Relaxed surfaces of V3WP4O20 (P2)

Miller indices refer to the conventional cell with roughly a = 6.2 Å, b = 4.3 Å, c = 12.4 Å, beta = 90.0°. A slab's termination, or an adsorbate's site, needn't be the most stable one. Unless it was free, the lattice is the bulk crystal's, which may come from another functional.

A (010) slab (60 O, 12 P, 9 V and 3 W atoms, net moment 3 μB), relaxed in r2SCAN+rVV10 with the first 29 atoms held:
84
Lattice="6.0871 0 0 -0.0015 12.1809 0 0 0 28.8112" pbc="T T F"
O 0 0 11.653
O 3.044 3.035 13.143
O 3.042 9.146 13.143
V 0 0 13.231
W -0.001 6.09 13.24
O 4.267 0.301 13.582
O 0.314 1.836 13.566
O 5.8 4.256 13.577
O 1.848 5.79 13.567
O 4.237 6.391 13.567
O 0.286 7.925 13.577
O 5.771 10.345 13.566
O 1.819 11.88 13.582
P 3.044 0 14.456
P 0.017 2.997 14.494
P 3.043 6.09 14.527
P 6.068 9.184 14.494
O 2.726 1.206 15.34
O 4.887 2.743 15.349
O 1.214 3.394 15.333
O 3.378 4.881 15.346
O 2.708 7.299 15.346
O 4.871 8.787 15.333
O 1.199 9.437 15.349
O 3.36 10.975 15.34
V 3.045 3.001 15.709
O -0.001 6.09 15.668
V 3.041 9.18 15.709
O 0 0 15.802
O -0.001 6.09 7.319
O 0 0 7.423
V 0 0 8.972
W -0.001 6.09 8.993
O 4.258 0.305 9.325
O 0.318 1.84 9.316
O 5.792 4.238 9.332
O 1.861 5.782 9.329
O 4.224 6.399 9.329
O 0.294 7.942 9.332
O 5.767 10.341 9.316
O 1.828 11.876 9.325
P 3.044 0 10.213
P 0.015 2.996 10.254
P 3.043 6.09 10.293
P 6.07 9.185 10.254
O 2.727 1.218 11.084
O 4.876 2.735 11.101
O 1.227 3.383 11.085
O 3.376 4.87 11.108
O 2.71 7.31 11.108
O 4.859 8.797 11.085
O 1.209 9.446 11.101
O 3.359 10.963 11.084
O -0.001 6.09 11.53
V 3.045 3.004 11.562
V 3.04 9.177 11.562
O 3.048 3.037 17.293
O 3.038 9.144 17.293
V 0 0 17.377
W -0.001 6.09 17.376
O 0.319 1.857 17.815
O 1.832 5.792 17.801
O 4.254 6.389 17.801
O 5.766 10.324 17.815
O 4.274 0.308 17.871
O 5.8 4.299 17.851
O 0.286 7.882 17.851
O 1.811 11.873 17.871
P 3.044 0 18.704
P 0.022 3.004 18.74
P 6.063 9.177 18.74
P 3.043 6.09 18.757
O 2.743 1.203 19.625
O 4.894 2.766 19.611
O 1.217 3.408 19.587
O 3.381 4.88 19.568
O 2.704 7.301 19.568
O 4.868 8.773 19.587
O 1.191 9.415 19.611
O 3.343 10.978 19.625
V 3.044 2.993 19.949
V 3.042 9.188 19.949
O 3.032 3.029 21.497
O 3.054 9.151 21.497

A (001) slab (40 O, 8 P, 6 V and 2 W atoms, net moment 2 μB), relaxed in r2SCAN+rVV10 with the first 24 atoms held:
56
Lattice="7.3666 0 0 2.6931 6.8567 0 0 0 26.9209" pbc="T T F"
O 5.184 1.046 11.901
O 2.847 4.474 11.901
O 2.439 1.825 12.261
P 5.701 2.414 12.298
V 1.547 3.133 12.294
O 7.469 5.253 12.261
P 3.364 5.842 12.298
V 6.576 6.561 12.294
O 7.188 2.393 12.552
O 4.851 5.821 12.552
O 4.933 3.013 13.46
O 2.596 6.442 13.46
O 3.939 0.189 14.089
O 1.602 3.618 14.089
O 1.675 0.774 14.994
O 6.705 4.202 14.994
V 7.34 0.039 15.295
P 3.178 0.741 15.295
O 6.451 1.343 15.295
V 5.003 3.467 15.295
P 8.208 4.169 15.295
O 4.115 4.771 15.295
O 3.697 2.152 15.597
O 8.727 5.58 15.597
O 5.009 2.999 7.414
O 4.102 0.017 8.038
O 1.576 3.307 8
O 1.804 0.658 8.9
O 6.589 1.2 8.966
W 4.986 3.457 9.032
O 6.758 4.174 9.024
O 3.997 4.965 9.033
P 8.288 3.949 9.13
P 3.383 0.601 9.158
O 8.848 5.439 9.348
W 2.875 6.685 9.308
O 3.755 2.069 9.557
O 8.5 3.261 10.514
O 6.133 6.674 10.514
O 0.393 0.002 11.125
O 5.46 3.301 11.063
O 6.084 6.674 16.497
O 8.468 3.452 16.66
O 3.251 6.698 17.012
O 5.535 3.079 17.133
V 8.397 4.39 18.319
V 5.941 6.781 18.336
P 0.216 0.062 18.477
O 4.154 1.477 18.522
P 5.402 2.4 18.508
O 6.633 1.267 18.61
O 6.984 5.349 18.573
O 2.264 5.622 18.973
O 1.557 0.267 19.18
O 8.413 3.259 19.386
O 5.484 3.282 19.662

A (110) slab (80 O, 16 P, 12 V and 4 W atoms, net moment 4 μB), relaxed in r2SCAN+rVV10 with the first 68 atoms held:
112
Lattice="7.3666 0 0 -0.0013 12.1809 0 0 0 31.5102" pbc="T T F"
O 1.091 1.206 12.062
O 1.073 7.299 12.058
V 5.056 0 12.213
W 5.05 6.09 12.22
O 4.624 4.255 12.337
O 4.607 10.345 12.313
O 1.626 4.881 12.435
O 1.615 10.975 12.42
V 1.147 3.001 12.547
V 1.143 9.18 12.545
O 5.127 1.835 12.667
O 5.098 7.925 12.66
P 4.33 9.184 13.246
O 2.872 2.743 13.287
P 4.359 2.997 13.266
O 2.867 8.787 13.266
O 6.394 5.79 13.532
O 6.362 11.879 13.528
O 0.254 3.034 13.855
O 0.252 9.146 13.854
O 3.683 6.09 14.227
O 3.608 0 14.337
O 4.876 3.394 14.634
O 4.854 9.437 14.639
P 6.881 0 14.939
O 1.018 0.301 14.906
O 1.002 6.39 14.878
P 6.841 6.09 14.998
O 6.121 1.205 15.491
O 6.103 7.299 15.486
V 2.72 0 15.641
W 2.714 6.09 15.649
O 2.27 10.345 15.741
O 2.287 4.255 15.765
O 6.645 10.974 15.848
O 6.656 4.881 15.863
V 6.176 3 15.976
V 6.173 9.179 15.974
O 2.79 1.835 16.095
O 2.761 7.925 16.088
O 0.535 2.743 16.715
P 2.022 2.996 16.694
O 0.531 8.786 16.694
P 1.993 9.183 16.675
O 4.057 5.79 16.96
O 4.025 11.879 16.956
O 5.284 3.034 17.284
O 5.282 9.145 17.283
O 1.346 6.09 17.655
O 1.272 -0.001 17.765
O 2.539 3.393 18.062
O 2.517 9.437 18.067
O 6.047 0.301 18.334
O 6.031 6.39 18.306
P 4.545 -0.001 18.368
P 4.504 6.09 18.426
O 3.784 1.205 18.919
O 3.766 7.299 18.915
V 0.383 -0.001 19.07
W 0.377 6.09 19.077
O 7.317 4.255 19.194
O 7.3 10.345 19.169
O 4.319 4.881 19.292
O 4.308 10.974 19.277
V 3.84 3 19.404
V 3.837 9.179 19.402
O 0.454 1.835 19.523
O 0.424 7.925 19.517
O 0.738 6.096 7.428
O 0.673 12.176 7.578
O 6.783 4.31 8.891
O 6.717 10.432 8.926
W 0.048 6.062 8.959
V 0.047 12.149 9.001
O 7.056 7.882 9.112
O 7.015 1.764 9.155
P 6.411 3.021 9.877
P 6.39 9.215 9.862
O 4.958 2.979 10.004
O 4.965 8.918 9.989
O 1.493 5.805 10.077
O 1.446 11.902 10.086
O 6.015 6.072 10.784
O 5.952 12.166 10.899
O 7.322 3.351 11.066
O 7.3 9.393 11.073
O 3.369 0.329 11.486
O 3.349 6.416 11.456
P 1.884 0.014 11.565
P 1.841 6.103 11.61
O 5.554 2.707 20.137
P 7.02 2.984 20.086
O 5.55 8.758 20.108
P 6.991 9.169 20.065
O 1.608 5.852 20.448
O 1.573 11.916 20.448
O 2.937 3.052 20.732
O 2.936 9.176 20.732
O 0.106 3.36 21.512
O 0.083 9.404 21.516
O 3.91 0.152 21.569
O 3.955 6.264 21.55
P 2.465 12.169 21.706
P 2.528 6.096 21.786
O 1.811 1.267 22.378
O 1.838 7.355 22.393
V 1.566 3.062 22.557
O 2.142 4.839 22.613
V 1.547 9.193 22.567
O 2.092 10.929 22.619
O 1.026 3.044 24.014
O 0.997 9.132 24.018

A (114) slab (100 O, 20 P, 15 V and 5 W atoms, net moment 5 μB), relaxed in r2SCAN+rVV10 with the first 52 atoms held:
140
Lattice="7.3666 0 0 1.9791 18.3427 0 0 0 25.8838" pbc="T T F"
O 7.185 15.33 11.024
O 2.515 6.174 11.074
O 3.67 1.409 11.234
P 4.003 6.358 11.249
O 8.375 10.578 11.238
P 8.647 15.608 11.308
O 5.765 3.506 11.388
O 3.053 12.682 11.387
O 4.268 7.889 11.573
O 8.924 17.078 11.557
O 7.264 5.943 11.669
O 4.569 15.129 11.684
O 5.663 10.258 11.923
O 0.915 1.004 11.997
O 1.27 8.231 12.106
O 5.932 17.416 12.099
O 2.434 3.472 12.26
O 7.078 12.648 12.255
P 4.188 0.554 12.397
P 1.454 9.681 12.435
O 1.804 14.736 12.422
O 4.519 5.599 12.455
O 5.691 0.779 12.6
O 2.982 9.971 12.58
V 0.026 0.029 12.863
W 4.694 9.195 12.868
V 5.82 4.335 13.052
V 3.124 13.567 13.117
O 4.848 12.767 13.301
O 7.545 3.611 13.35
P 1.666 3.795 13.526
O 6.038 8.015 13.514
O 3.312 17.188 13.511
P 6.31 13.045 13.585
O 3.428 0.942 13.664
O 8.083 10.119 13.664
O 1.931 5.326 13.85
O 6.587 14.515 13.833
O 4.928 3.38 13.946
O 2.233 12.566 13.96
O 3.327 7.695 14.2
O 7.924 16.783 14.273
O 6.3 5.668 14.383
O 3.595 14.853 14.375
O 7.464 0.909 14.536
O 4.741 10.085 14.531
O 2.183 3.036 14.731
P 6.484 7.118 14.712
O 6.834 12.173 14.699
P 3.831 16.333 14.673
O 8.012 7.407 14.857
O 5.333 16.558 14.876
O 6.115 15.961 6.567
O 0.803 4.258 7.097
O 5.997 0.938 7.216
O 2.702 14.969 7.282
O 5.443 5.831 7.387
O 2.637 9.964 7.493
O 7.309 8.669 7.619
O 2.89 5.502 7.917
O 5.022 18.053 7.904
P 1.42 5.191 8.015
P 6.448 15.913 7.973
O 7.538 14.672 8.152
V 4.67 5.035 8.47
W 1.889 14.206 8.533
O 2.531 17.879 8.458
V 6.289 0.226 8.562
O 4.953 8.657 8.587
O 7.307 17.052 8.702
P 6.472 8.837 8.796
V 3.248 9.304 8.791
O 5.887 3.707 8.912
O 3.247 12.895 8.902
P 3.998 18.242 8.932
O 0.667 5.938 9.056
O 5.444 15.491 9.079
O 6.566 10.408 9.343
O 1.849 1.364 9.375
O 2.186 8.266 9.49
O 8.041 12.694 9.605
O 3.256 3.594 9.695
O 6.29 1.481 9.883
O 4.794 6.069 9.978
O 3.617 10.684 9.997
O 2.141 15.296 9.977
P 6.496 3.024 10.145
O 6.834 8.094 10.102
P 3.776 12.172 10.184
O 4.198 17.382 10.223
O 0.615 3.331 10.283
O 5.291 12.524 10.255
V 2.373 2.606 10.599
W 6.998 11.693 10.58
V 0.782 6.929 10.759
V 5.424 16.16 10.843
V 7.036 15.766 15.148
W 2.354 6.648 15.204
V 8.425 11.253 15.299
V 3.502 1.829 15.38
O 5.257 1.039 15.735
O 2.679 10.3 15.669
P 6.73 1.3 15.785
O 8.356 14.739 15.837
P 4.133 10.642 15.852
O 6.944 2.865 15.961
O 3.653 5.611 16.02
O 5.722 7.522 15.966
O 4.374 12.12 15.967
O 3.072 16.704 15.981
O 2.607 0.872 16.355
O 7.756 9.792 16.388
O 1.018 5.394 16.467
O 5.726 14.574 16.47
O 4.076 3.218 16.623
O 8.69 12.425 16.559
O 2.177 7.852 16.709
O 7.237 16.835 16.836
O 7.395 0.703 17.027
O 4.83 9.923 17.01
W 7.216 4.258 17.128
V 4.636 13.538 17.145
P 8.771 13.938 17.128
P 3.996 4.598 17.239
O 2.917 14.184 17.283
P 1.314 8.994 17.416
V 3.31 17.776 17.384
O 5.556 5.019 17.456
V 5.822 8.476 17.52
P 6.502 17.575 17.887
O 5.027 17.256 17.985
O 7.477 8.162 18.105
O 7.949 14.154 18.308
O 3.194 4.871 18.417
O 2.094 9.766 18.369
O 4.929 7.713 18.527
O 5.175 12.986 18.514
O 0.447 3.627 18.568
O 2.567 17.09 18.562
O 5.131 0.144 18.831

A (212) slab (100 O, 20 P, 15 V and 5 W atoms, net moment 5 μB), relaxed in r2SCAN+rVV10 with the first 52 atoms held:
140
Lattice="10.2912 0 0 -3.6014 13.133 0 0 0 26.0881" pbc="T T F"
P 0.594 12.872 11.342
P 7.483 6.29 11.381
O 7.021 4.887 11.629
O 0.07 11.463 11.613
O 2.406 3.245 11.724
O 5.73 9.769 11.704
O -0.047 1.544 11.775
O 5.254 2.844 11.757
O 3.273 8.116 11.76
O -1.693 9.431 11.763
O -1.328 6.421 11.86
O 0.969 8.979 11.922
O 2.023 12.976 11.89
O 3.295 0.758 12.04
O 7.911 2.448 11.96
O 1.418 6.038 12.007
O 6.625 7.332 12.032
O 4.205 5.667 12.125
O -2.77 12.238 12.111
O 4.655 12.575 12.08
O -0.411 3.968 12.235
O 2.926 10.544 12.209
P 9.321 2.506 12.496
P 2.354 9.172 12.506
V 3.382 12.226 12.946
W 0.03 5.657 12.951
V 3.186 2.245 13.152
V 6.529 8.895 13.183
P -2.751 11.955 13.618
P 4.138 5.373 13.657
O 3.676 3.969 13.905
O 7.015 10.545 13.89
O 1.909 1.927 14.033
O 9.352 2.327 14
O -0.072 7.199 14.036
O 5.253 8.513 14.039
O 2.384 8.851 13.98
O 6.899 0.627 14.051
O 5.618 5.504 14.136
O 4.566 1.531 14.236
O 7.915 8.062 14.198
O -1.323 12.059 14.166
O 8.363 5.121 14.283
O 3.279 6.414 14.308
O 6.64 12.974 14.316
O 0.86 4.749 14.401
O 4.176 11.32 14.387
O 1.309 11.658 14.356
O 6.535 3.05 14.512
O -0.419 9.627 14.485
P 5.976 1.588 14.772
P -0.991 8.255 14.782
O 4.341 3.783 7.075
O -2.784 10.496 7.213
O -0.625 3.85 7.332
O 7.495 7.722 7.331
O 2.797 10.342 7.334
O 4.214 1.095 7.452
O 0.688 7.78 7.507
O 7.55 1.443 7.572
O 5.724 5.847 7.616
O -1.208 12.464 7.632
P 5.193 4.462 8.018
P -1.832 11.163 8.076
V 3.205 0.784 8.586
W 6.476 7.371 8.61
V 2.771 10.818 8.836
P 7.547 0.825 8.896
V -0.574 4.194 8.865
P 0.458 7.367 8.882
O 3.318 12.543 9.022
O -0.084 5.934 9.138
O 3.098 2.452 9.391
O 5.606 4.114 9.388
O 6.349 9.024 9.384
O -1.372 10.682 9.395
O 1.346 10.367 9.541
O 8.903 0.779 9.642
O 8.275 3.814 9.585
O 1.301 0.394 9.729
O 4.646 6.964 9.67
O 1.911 7.28 9.666
O 0.843 3.372 9.751
O 7.574 6.537 9.807
O -0.405 8.247 9.796
O 4.149 9.939 9.765
O 0.624 13.116 9.813
O 6.588 1.661 9.883
O 2.866 4.854 9.927
O 6.189 11.449 9.873
P 2.274 3.421 10.236
P 5.563 10.136 10.26
V 0.01 0.038 10.642
W 3.25 6.577 10.694
V 6.574 3.101 10.874
V -0.397 9.784 10.88
V -0.001 11.324 15.225
V 0.19 1.394 15.313
W 7.009 4.721 15.31
V 3.282 7.973 15.452
P 0.944 4.516 15.934
P 4.309 11.036 15.876
O 0.737 3.046 16.116
O 3.728 9.661 16.19
O 5.913 1.391 16.29
O 6.908 6.241 16.345
O 2.006 7.623 16.345
O -0.964 7.947 16.256
O 5.743 11.175 16.344
O 0.036 12.799 16.299
O 2.407 4.809 16.428
O 4.633 7.186 16.404
O 1.309 0.487 16.487
O 9.064 1.494 16.483
O 5.26 4.149 16.542
O -1.72 10.72 16.518
O 7.91 3.699 16.653
O 0.042 5.458 16.653
O 0.946 10.36 16.691
O 3.521 12.096 16.711
O 3.254 1.962 17.005
O 6.616 8.561 17.035
P 2.655 0.436 17.23
W 3.712 3.71 17.239
V 7.137 10.309 17.232
P 5.945 7.192 17.251
P 8.665 2.614 17.537
V 6.662 0.44 17.612
V -0.167 7.074 17.691
P 1.352 9.86 18.028
O 7.561 1.808 18.343
O -0.611 3.185 18.406
O 0.647 8.617 18.503
O 2.645 0.073 18.635
O 5.539 0.129 18.631
O 5.785 6.657 18.593
O -1.324 6.716 18.657
O 7.164 10.733 18.745
O 3.755 4.05 18.885
O 2.376 10.462 18.856

A (001) slab (20 O, 4 P, 3 V and 1 W atoms, net moment 1 μB), relaxed in r2SCAN+rVV10 with the first 12 atoms held:
28
Lattice="4.149 0 0 0 6.0871 0 0 0 26.2912" pbc="T T F"
O 2.071 4.887 11.319
P 1.216 0.017 11.573
V 2.431 3.045 11.577
O 4.015 3.044 11.611
O 2.055 1.214 11.97
O 0.299 5.8 12.831
O 2.068 3.378 13.457
O 0.289 1.848 14.366
P 1.249 3.043 14.666
O 2.39 6.086 14.666
W 4.111 6.086 14.666
O 0.289 4.237 14.967
O 2.388 3.148 7.238
O 0.545 1.706 8.188
P 1.468 3.004 8.361
O 2.719 6.064 8.405
O 0.574 4.33 8.527
V 0.131 0.003 8.63
O 2.061 2.77 9.778
O 0.253 0.294 10.422
O 2.099 2.724 15.866
O 0.28 0.253 16.482
V 2.278 3.022 17.698
O 1.838 4.839 17.677
O 3.852 3.05 17.875
P 0.958 0.005 17.955
O 1.84 1.28 18.098
O 4.116 5.924 19.008

A (21-2) slab (100 O, 20 P, 15 V and 5 W atoms, net moment 5 μB), relaxed in r2SCAN+rVV10 with the first 52 atoms held:
140
Lattice="10.2912 0 0 3.5995 13.1321 0 0 0 25.8791" pbc="T T F"
O 3.535 9.878 11.044
O 6.896 3.313 11.054
O 3.182 0.1 11.22
O 10.135 6.678 11.246
P 7.796 2.094 11.258
P 4.393 8.676 11.297
O 2.662 5.802 11.379
O 9.585 12.324 11.394
O 9.224 2.549 11.58
O 5.873 9.102 11.551
O 5.509 5.536 11.68
O 12.454 12.121 11.671
O 8.619 8.928 11.923
O 1.565 2.392 11.996
O 8.167 5.392 12.101
O 4.824 11.906 12.099
O 4.432 2.17 12.252
O 11.406 8.743 12.265
O 7.271 1.267 12.431
P 9.576 5.805 12.448
O 3.931 7.836 12.448
P 6.209 12.45 12.385
O 10.5 4.612 12.595
O 7.129 11.171 12.58
V 10.584 2.741 12.862
W 7.231 9.309 12.867
V 3.441 6.072 13.101
V 10.385 12.719 13.066
O 3.55 4.229 13.331
O 10.48 10.795 13.32
O 10.128 1.017 13.497
P 4.451 3.011 13.534
O 6.79 7.595 13.523
P 11.339 9.593 13.573
O 2.64 0.109 13.67
O 9.607 6.719 13.655
O 12.819 10.019 13.827
O 5.879 3.466 13.857
O 9.108 13.038 13.947
O 2.164 6.453 13.956
O 5.273 9.845 14.199
O 8.511 3.309 14.272
O 4.821 6.309 14.377
O 11.77 12.823 14.375
O 1.087 3.087 14.528
O 8.061 9.66 14.541
P 9.556 0.235 14.662
O 3.926 2.184 14.707
P 6.231 6.722 14.724
O 10.876 8.753 14.724
O 7.154 5.529 14.871
O 3.784 12.088 14.857
O 3.519 11.153 6.555
O 4.584 4.189 6.979
O 7.41 11.017 7.173
O 4.583 7.153 7.292
O 7.884 0.608 7.354
O 10.339 4.823 7.5
O 7.925 6.634 7.589
O 1.197 0.072 7.868
O 6.487 2.759 7.943
P 5.608 3.971 7.979
P 3.651 10.825 7.955
O 3.149 9.263 8.136
V 6.858 0.942 8.467
W 3.492 7.503 8.515
V 6.861 10.507 8.533
O 10.235 2.186 8.599
O 6.997 8.768 8.589
O 5.082 10.685 8.673
V 10.046 4.018 8.827
P 7.836 7.431 8.798
P 0.941 1.058 8.924
O 2.92 5.751 8.92
O 9.89 12.308 8.885
O 5.856 4.931 9.089
O 13.104 11.483 9.085
O 9.233 8.091 9.263
O 2.243 1.75 9.416
O 8.629 4.528 9.491
O 4.902 1.452 9.636
O 11.91 7.962 9.647
O 8 11.038 9.871
O 7.842 1.245 9.978
O 11.431 4.392 9.997
O 4.559 7.793 9.985
O 7.27 6.871 10.106
P 9.463 11.542 10.119
O 0.356 0.348 10.234
P 2.561 4.866 10.197
O 10.356 10.255 10.234
O 3.577 3.744 10.263
V 3.649 1.838 10.569
W 10.513 8.379 10.59
V 6.811 5.164 10.811
V 3.448 11.869 10.797
V 7.194 3.654 15.13
V 3.743 0.388 15.241
W 3.928 10.247 15.243
V 10.501 6.976 15.395
O 7.269 11.633 15.62
O 10.544 5.103 15.704
P 1.225 3.927 15.787
O 6.871 1.995 15.853
O 6.263 7.634 15.932
P 8.122 10.438 15.87
O 9.537 1.038 15.966
O 2.648 4.426 15.956
O 3.574 8.62 16.015
O 9.614 10.901 16.006
O 9.229 7.308 16.301
O 2.197 0.326 16.362
O 5.474 4.286 16.43
O 12.501 10.848 16.504
O 4.963 0.608 16.569
O 11.893 7.192 16.559
O 4.917 10.971 16.726
O 8.2 4.003 16.811
O 0.909 3.013 17.005
P 6.239 1.346 17.111
V 4.044 4.755 17.116
O 7.826 9.586 17.059
P 2.883 7.755 17.236
W 10.973 11.386 17.172
O 7.243 0.08 17.358
O 3.866 6.583 17.381
P 5.523 12.285 17.418
V 10.414 1.449 17.485
V 7.093 7.903 17.594
P 8.466 4.958 17.919
O 7.485 6.083 18.075
O 4.25 12.975 18.103
O 6.106 2.125 18.326
O 6.6 11.968 18.342
O 3.786 3.955 18.445
O 2.655 8.623 18.382
O 9.321 1.84 18.512
O 5.959 8.31 18.566
O 10.722 10.661 18.668
O 9.587 4.813 18.823

A (101) slab (80 O, 16 P, 12 V and 4 W atoms), relaxed in r2SCAN+rVV10 with the first 42 atoms held:
112
Lattice="8.2979 0 0 0 13.6178 0 0 0 25.6296" pbc="T T F"
O 0.299 3.935 11.169
O 4.448 3.935 11.169
O 0.304 12.534 11.321
O 4.453 12.534 11.321
O 4.015 9.543 11.45
O 8.164 9.543 11.45
V 2.431 9.573 11.435
V 6.58 9.573 11.435
P 1.216 2.673 11.46
P 5.365 2.673 11.46
O 0.289 6.543 11.612
O 4.438 6.543 11.612
O 0.288 1.501 11.713
O 4.437 1.501 11.713
O 2.068 8.04 12.574
O 6.217 8.04 12.574
O 2.071 2.991 12.662
O 6.22 2.991 12.662
O 2.524 0 12.815
V 4.102 0 12.815
O 6.673 0 12.815
V 8.251 0 12.815
P 1.249 6.809 12.815
P 5.398 6.809 12.815
O 2.071 10.627 12.968
O 6.22 10.627 12.968
O 2.068 5.578 13.056
O 6.217 5.578 13.056
O 0.288 12.116 13.916
O 4.437 12.116 13.916
O 0.289 7.074 14.017
O 4.438 7.074 14.017
V 2.431 4.045 14.194
V 6.58 4.045 14.194
O 4.015 4.075 14.18
O 8.164 4.075 14.18
P 1.216 10.945 14.17
P 5.365 10.945 14.17
O 0.304 1.083 14.308
O 4.453 1.083 14.308
O 0.299 9.683 14.46
O 4.448 9.683 14.46
O 7.097 11.122 6.856
P 5.424 4.143 7.168
O 5.867 2.722 7.387
O 1.919 1.727 7.517
O 2.25 8.004 7.521
O 6.514 6.982 7.806
O 5.655 9.339 8.035
O 7.558 1.082 8.162
V 7.178 10.441 8.246
O 0.15 9.208 8.284
O 4.604 4.531 8.437
O 4.232 1.174 8.635
O 0.059 4.341 8.591
P 1.309 8.176 8.617
P 5.79 7.924 8.669
V 6.154 1.335 8.808
O 4.283 11.877 8.832
V 2.558 1.267 8.868
O 0.493 6.923 9.036
O 0.076 11.704 9.001
O 4.444 7.192 9.106
O 1.825 13.373 9.522
O 6.112 13.381 9.702
W 8.192 5.378 9.938
O 2.522 5.43 9.983
W 4.229 5.546 10.044
O 1.983 8.612 9.972
P 5.134 12.186 9.979
O 6.435 5.48 10.142
O 6.386 8.362 10.069
P 1.065 12.151 10.052
O 2.097 2.43 10.227
O 6.278 2.459 10.229
O 6.173 10.983 10.222
O 2.092 11.092 10.42
O 6.241 2.526 15.209
O 2.024 2.635 15.407
O 2.129 11.159 15.4
O 6.246 11.188 15.402
O 2.286 8.137 15.488
P 5.214 1.467 15.578
O 2.237 5.256 15.561
W 0.08 8.072 15.585
O 6.671 8.188 15.646
P 0.985 1.431 15.651
O 6.132 5.006 15.657
W 4.043 8.24 15.692
O 1.963 0.237 15.928
O 5.974 0.245 16.107
O 0.295 6.426 16.523
O 4.225 1.914 16.629
O 4.642 6.694 16.594
O 0.134 1.741 16.797
V 2.005 12.283 16.821
V 6.707 12.351 16.762
P 5.458 5.442 17.012
P 1.641 5.694 16.961
O 4.208 9.277 17.039
O 0.083 12.443 16.995
O 0.455 9.086 17.193
O 4.299 4.41 17.346
V 3.029 3.176 17.384
O 3.409 12.536 17.468
O 1.506 4.279 17.595
O 2.365 6.636 17.823
O 6.399 5.614 18.108
O 6.068 11.891 18.112
O 1.718 10.896 18.243
P 1.275 9.475 18.461
O 2.948 2.496 18.773
